Relaxed structures from a DFT study of CH3CH2CH2C adsorbed on Si-terminated C49-TiSi2(021) (axes a < c < b)

They can include metastable forms and reference structures, such as a clean host or a free molecule. Learned potentials proposed many of the starting structures, and made any amorphous part.

A slab (C4H7Si60Ti30), relaxed in rev-vdW-DF2 with the first 50 atoms held:
101
Lattice="11.7086 0 0 -1.6479 11.592 0 0 0 27.5" pbc="T T F"
Si 1.822 2.099 6
Si 10.859 4.418 6
Si 8.188 6.736 6
Si 5.517 9.055 6
Si 2.845 11.373 6
Si 8.806 2.053 6.371
Si 6.135 4.371 6.371
Si 3.464 6.689 6.371
Si 0.793 9.008 6.371
Si 9.83 11.326 6.371
Ti 7.108 0.096 7.026
Ti 4.437 2.414 7.026
Ti 1.766 4.732 7.026
Ti -0.906 7.051 7.026
Ti 8.132 9.369 7.026
Ti 11.299 2.226 7.299
Ti 8.627 4.544 7.299
Ti 5.956 6.863 7.299
Ti 3.285 9.181 7.299
Ti 0.614 11.499 7.299
Si 9.6 0.269 7.954
Si 6.929 2.587 7.954
Si 4.258 4.906 7.954
Si 1.586 7.224 7.954
Si -1.085 9.543 7.954
Si 4.876 0.222 8.325
Si 2.205 2.541 8.325
Si -0.466 4.859 8.325
Si 8.571 7.177 8.325
Si 5.9 9.496 8.325
Si 0.732 0.844 9.162
Si 9.77 3.162 9.162
Si 7.098 5.481 9.162
Si 4.427 7.799 9.162
Si 1.756 10.117 9.162
Si 7.717 0.797 9.533
Si 5.045 3.115 9.533
Si 2.374 5.434 9.533
Si -0.297 7.752 9.533
Si 8.74 10.07 9.533
Ti 3.347 1.158 10.188
Ti 0.676 3.477 10.188
Ti 9.713 5.795 10.188
Ti 7.042 8.114 10.188
Ti 4.371 10.432 10.188
Ti 10.209 0.97 10.46
Ti 7.538 3.289 10.46
Ti 4.866 5.607 10.46
Ti 2.195 7.926 10.46
Ti -0.476 10.244 10.46
Si 5.84 1.34 11.13
Si 3.174 3.653 11.133
Si 0.509 5.971 11.122
Si 6.864 10.617 11.121
Si 9.528 8.281 11.154
Si 1.151 1.324 11.517
Si 10.189 3.64 11.507
Si 7.512 5.961 11.523
Si 4.844 8.282 11.511
Si 2.171 10.602 11.517
Si 8.718 1.957 12.33
Si 6.052 4.275 12.336
Si 3.386 6.59 12.332
Si 0.701 8.909 12.325
Si 9.744 11.22 12.326
Si 3.935 1.837 12.808
Si 1.261 4.144 12.802
Si 10.326 6.436 12.772
Si 7.582 8.808 12.782
Si 4.945 11.11 12.788
Ti 11.25 2.179 13.338
Ti 3.244 9.132 13.338
Ti 0.572 11.456 13.349
Ti 8.594 4.499 13.375
Ti 5.916 6.82 13.378
Ti 6.468 2.049 13.59
Ti 3.787 4.373 13.591
Ti 1.134 6.686 13.609
Ti 10.157 9.001 13.623
Ti 7.478 11.337 13.602
Si 8.505 7.108 14.274
Si 4.801 0.132 14.353
Si 2.127 2.449 14.354
Si -0.511 4.758 14.355
Si 5.783 9.453 14.351
Si 0.876 9.106 14.639
Si 9.907 11.416 14.64
Si 8.87 2.153 14.656
Si 6.223 4.474 14.668
Si 3.558 6.77 14.659
C 7.542 5.761 15.101
H 7.465 8.517 16.52
C 7.758 5.673 16.643
H 8.826 5.846 16.866
H 7.555 4.635 16.964
H 5.862 6.614 17.099
C 6.898 6.63 17.483
C 7.422 8.063 17.523
H 8.439 8.098 17.945
H 6.775 8.706 18.138
H 6.853 6.233 18.511

A slab (C4H7Si60Ti30), relaxed in rev-vdW-DF2 with the first 50 atoms held:
101
Lattice="11.7086 0 0 -1.6479 11.592 0 0 0 27.5" pbc="T T F"
Si 1.822 2.099 6
Si 10.859 4.418 6
Si 8.188 6.736 6
Si 5.517 9.055 6
Si 2.845 11.373 6
Si 8.806 2.053 6.371
Si 6.135 4.371 6.371
Si 3.464 6.689 6.371
Si 0.793 9.008 6.371
Si 9.83 11.326 6.371
Ti 7.108 0.096 7.026
Ti 4.437 2.414 7.026
Ti 1.766 4.732 7.026
Ti -0.906 7.051 7.026
Ti 8.132 9.369 7.026
Ti 11.299 2.226 7.299
Ti 8.627 4.544 7.299
Ti 5.956 6.863 7.299
Ti 3.285 9.181 7.299
Ti 0.614 11.499 7.299
Si 9.6 0.269 7.954
Si 6.929 2.587 7.954
Si 4.258 4.906 7.954
Si 1.586 7.224 7.954
Si -1.085 9.543 7.954
Si 4.876 0.222 8.325
Si 2.205 2.541 8.325
Si -0.466 4.859 8.325
Si 8.571 7.177 8.325
Si 5.9 9.496 8.325
Si 0.732 0.844 9.162
Si 9.77 3.162 9.162
Si 7.098 5.481 9.162
Si 4.427 7.799 9.162
Si 1.756 10.117 9.162
Si 7.717 0.797 9.533
Si 5.045 3.115 9.533
Si 2.374 5.434 9.533
Si -0.297 7.752 9.533
Si 8.74 10.07 9.533
Ti 3.347 1.158 10.188
Ti 0.676 3.477 10.188
Ti 9.713 5.795 10.188
Ti 7.042 8.114 10.188
Ti 4.371 10.432 10.188
Ti 10.209 0.97 10.46
Ti 7.538 3.289 10.46
Ti 4.866 5.607 10.46
Ti 2.195 7.926 10.46
Ti -0.476 10.244 10.46
Si 3.168 3.663 11.121
Si 0.498 5.975 11.131
Si 9.539 8.29 11.133
Si 6.875 10.608 11.121
Si 5.834 1.327 11.152
Si 1.149 1.326 11.511
Si 10.186 3.646 11.517
Si 7.518 5.961 11.517
Si 4.845 8.278 11.508
Si 2.169 10.595 11.521
Si 8.714 1.954 12.325
Si 6.05 4.266 12.326
Si 3.375 6.595 12.331
Si 0.707 8.909 12.336
Si 9.75 11.226 12.331
Si 3.887 1.854 12.776
Si 1.252 4.151 12.795
Si 10.301 6.473 12.808
Si 7.626 8.78 12.802
Si 4.982 11.072 12.772
Ti 11.259 2.174 13.339
Ti 8.587 4.5 13.348
Ti 5.908 6.816 13.338
Ti 3.248 9.137 13.38
Ti 0.574 11.453 13.378
Ti 6.462 2.048 13.623
Ti 3.786 4.381 13.605
Ti 1.126 6.683 13.59
Ti 10.151 9.011 13.591
Ti 7.498 11.323 13.607
Si 4.812 0.158 14.265
Si 2.099 2.49 14.358
Si -0.543 4.768 14.353
Si 8.492 7.085 14.354
Si 5.854 9.394 14.357
Si 8.889 2.15 14.638
Si 6.216 4.464 14.64
Si 3.528 6.79 14.657
Si 0.878 9.107 14.668
Si 9.922 11.407 14.656
C 2.152 10.434 15.085
C 2.3 10.477 16.634
H 3.611 1.002 16.874
H 3.374 10.521 16.892
H 2.15 0.021 16.999
H 1.928 9.531 17.074
C 3.215 0.057 17.289
C 3.35 0.054 18.809
H 4.406 0.117 19.114
H 1.283 10.726 19.244
H 2.82 0.908 19.255

A slab (C4H7Si60Ti30), relaxed in rev-vdW-DF2 with the first 50 atoms held:
101
Lattice="11.7086 0 0 -1.6479 11.592 0 0 0 27.5" pbc="T T F"
Si 1.822 2.099 6
Si 10.859 4.418 6
Si 8.188 6.736 6
Si 5.517 9.055 6
Si 2.845 11.373 6
Si 8.806 2.053 6.371
Si 6.135 4.371 6.371
Si 3.464 6.689 6.371
Si 0.793 9.008 6.371
Si 9.83 11.326 6.371
Ti 7.108 0.096 7.026
Ti 4.437 2.414 7.026
Ti 1.766 4.732 7.026
Ti -0.906 7.051 7.026
Ti 8.132 9.369 7.026
Ti 11.299 2.226 7.299
Ti 8.627 4.544 7.299
Ti 5.956 6.863 7.299
Ti 3.285 9.181 7.299
Ti 0.614 11.499 7.299
Si 9.6 0.269 7.954
Si 6.929 2.587 7.954
Si 4.258 4.906 7.954
Si 1.586 7.224 7.954
Si -1.085 9.543 7.954
Si 4.876 0.222 8.325
Si 2.205 2.541 8.325
Si -0.466 4.859 8.325
Si 8.571 7.177 8.325
Si 5.9 9.496 8.325
Si 0.732 0.844 9.162
Si 9.77 3.162 9.162
Si 7.098 5.481 9.162
Si 4.427 7.799 9.162
Si 1.756 10.117 9.162
Si 7.717 0.797 9.533
Si 5.045 3.115 9.533
Si 2.374 5.434 9.533
Si -0.297 7.752 9.533
Si 8.74 10.07 9.533
Ti 3.347 1.158 10.188
Ti 0.676 3.477 10.188
Ti 9.713 5.795 10.188
Ti 7.042 8.114 10.188
Ti 4.371 10.432 10.188
Ti 10.209 0.97 10.46
Ti 7.538 3.289 10.46
Ti 4.866 5.607 10.46
Ti 2.195 7.926 10.46
Ti -0.476 10.244 10.46
Si 5.852 1.334 11.12
Si 0.496 5.983 11.12
Si 9.536 8.294 11.133
Si 6.869 10.609 11.133
Si 3.162 3.645 11.152
Si 1.144 1.323 11.522
Si 10.186 3.646 11.512
Si 7.515 5.965 11.517
Si 4.847 8.279 11.517
Si 2.175 10.594 11.506
Si 8.725 1.95 12.324
Si 6.043 4.273 12.325
Si 3.379 6.584 12.326
Si 0.703 8.911 12.33
Si 9.749 11.231 12.346
Si 3.959 1.799 12.772
Si 1.213 4.175 12.775
Si 10.29 6.467 12.8
Si 7.631 8.792 12.809
Si 4.956 11.098 12.802
Ti 8.586 4.491 13.34
Ti 5.916 6.818 13.348
Ti 3.236 9.134 13.338
Ti 11.257 2.185 13.375
Ti 0.578 11.453 13.372
Ti 6.472 2.05 13.606
Ti 3.789 4.365 13.621
Ti 1.115 6.698 13.604
Ti 10.164 9.002 13.593
Ti 7.483 11.33 13.593
Si 2.13 2.477 14.257
Si 4.83 0.119 14.353
Si -0.569 4.806 14.364
Si 8.494 7.087 14.355
Si 5.823 9.404 14.355
Si 8.887 2.131 14.646
Si 6.216 4.469 14.638
Si 3.544 6.781 14.64
Si 0.855 9.108 14.655
Si 9.923 11.435 14.686
C 1.179 1.126 15.103
C 1.508 1.081 16.628
H 2.603 0.977 16.727
H 10.71 2.445 16.697
H 1.399 3.216 16.959
H 1.08 0.163 17.073
C 1.043 2.291 17.449
C 11.242 2.357 17.657
H 10.871 1.45 18.161
H 10.961 3.227 18.268
H 1.549 2.248 18.428

A slab (C4H7Si60Ti30), relaxed in rev-vdW-DF2 with the first 50 atoms held:
101
Lattice="11.7086 0 0 -1.6479 11.592 0 0 0 27.5" pbc="T T F"
Si 1.822 2.099 6
Si 10.859 4.418 6
Si 8.188 6.736 6
Si 5.517 9.055 6
Si 2.845 11.373 6
Si 8.806 2.053 6.371
Si 6.135 4.371 6.371
Si 3.464 6.689 6.371
Si 0.793 9.008 6.371
Si 9.83 11.326 6.371
Ti 7.108 0.096 7.026
Ti 4.437 2.414 7.026
Ti 1.766 4.732 7.026
Ti -0.906 7.051 7.026
Ti 8.132 9.369 7.026
Ti 11.299 2.226 7.299
Ti 8.627 4.544 7.299
Ti 5.956 6.863 7.299
Ti 3.285 9.181 7.299
Ti 0.614 11.499 7.299
Si 9.6 0.269 7.954
Si 6.929 2.587 7.954
Si 4.258 4.906 7.954
Si 1.586 7.224 7.954
Si -1.085 9.543 7.954
Si 4.876 0.222 8.325
Si 2.205 2.541 8.325
Si -0.466 4.859 8.325
Si 8.571 7.177 8.325
Si 5.9 9.496 8.325
Si 0.732 0.844 9.162
Si 9.77 3.162 9.162
Si 7.098 5.481 9.162
Si 4.427 7.799 9.162
Si 1.756 10.117 9.162
Si 7.717 0.797 9.533
Si 5.045 3.115 9.533
Si 2.374 5.434 9.533
Si -0.297 7.752 9.533
Si 8.74 10.07 9.533
Ti 3.347 1.158 10.188
Ti 0.676 3.477 10.188
Ti 9.713 5.795 10.188
Ti 7.042 8.114 10.188
Ti 4.371 10.432 10.188
Ti 10.209 0.97 10.46
Ti 7.538 3.289 10.46
Ti 4.866 5.607 10.46
Ti 2.195 7.926 10.46
Ti -0.476 10.244 10.46
Si 5.842 1.339 11.133
Si 3.174 3.654 11.133
Si 0.509 5.971 11.121
Si 6.862 10.62 11.12
Si 9.528 8.282 11.152
Si 1.152 1.324 11.517
Si 10.188 3.639 11.506
Si 7.51 5.96 11.522
Si 4.844 8.283 11.512
Si 2.172 10.601 11.517
Si 8.717 1.956 12.329
Si 6.055 4.275 12.346
Si 3.383 6.587 12.323
Si 0.7 8.91 12.325
Si 9.745 11.221 12.326
Si 3.936 1.837 12.809
Si 1.261 4.143 12.802
Si 10.325 6.436 12.772
Si 7.579 8.812 12.775
Si 4.947 11.103 12.801
Ti 11.25 2.179 13.338
Ti 3.243 9.127 13.34
Ti 0.573 11.456 13.348
Ti 8.592 4.498 13.371
Ti 5.914 6.822 13.374
Ti 6.469 2.047 13.593
Ti 3.788 4.374 13.592
Ti 1.129 6.687 13.606
Ti 10.155 9.002 13.62
Ti 7.481 11.335 13.605
Si 8.495 7.114 14.256
Si 4.798 0.132 14.354
Si 2.129 2.448 14.354
Si -0.513 4.757 14.353
Si 5.798 9.442 14.364
Si 3.544 6.767 14.645
Si 0.873 9.106 14.638
Si 9.91 11.418 14.64
Si 8.869 2.153 14.655
Si 6.228 4.48 14.686
C 7.547 5.762 15.103
C 7.878 5.719 16.627
H 8.975 5.627 16.725
H 5.358 7.056 16.7
H 7.747 7.852 16.962
H 7.462 4.795 17.072
C 7.401 6.922 17.451
C 5.892 6.972 17.66
H 5.531 6.06 18.162
H 5.601 7.837 18.273
H 7.908 6.883 18.431
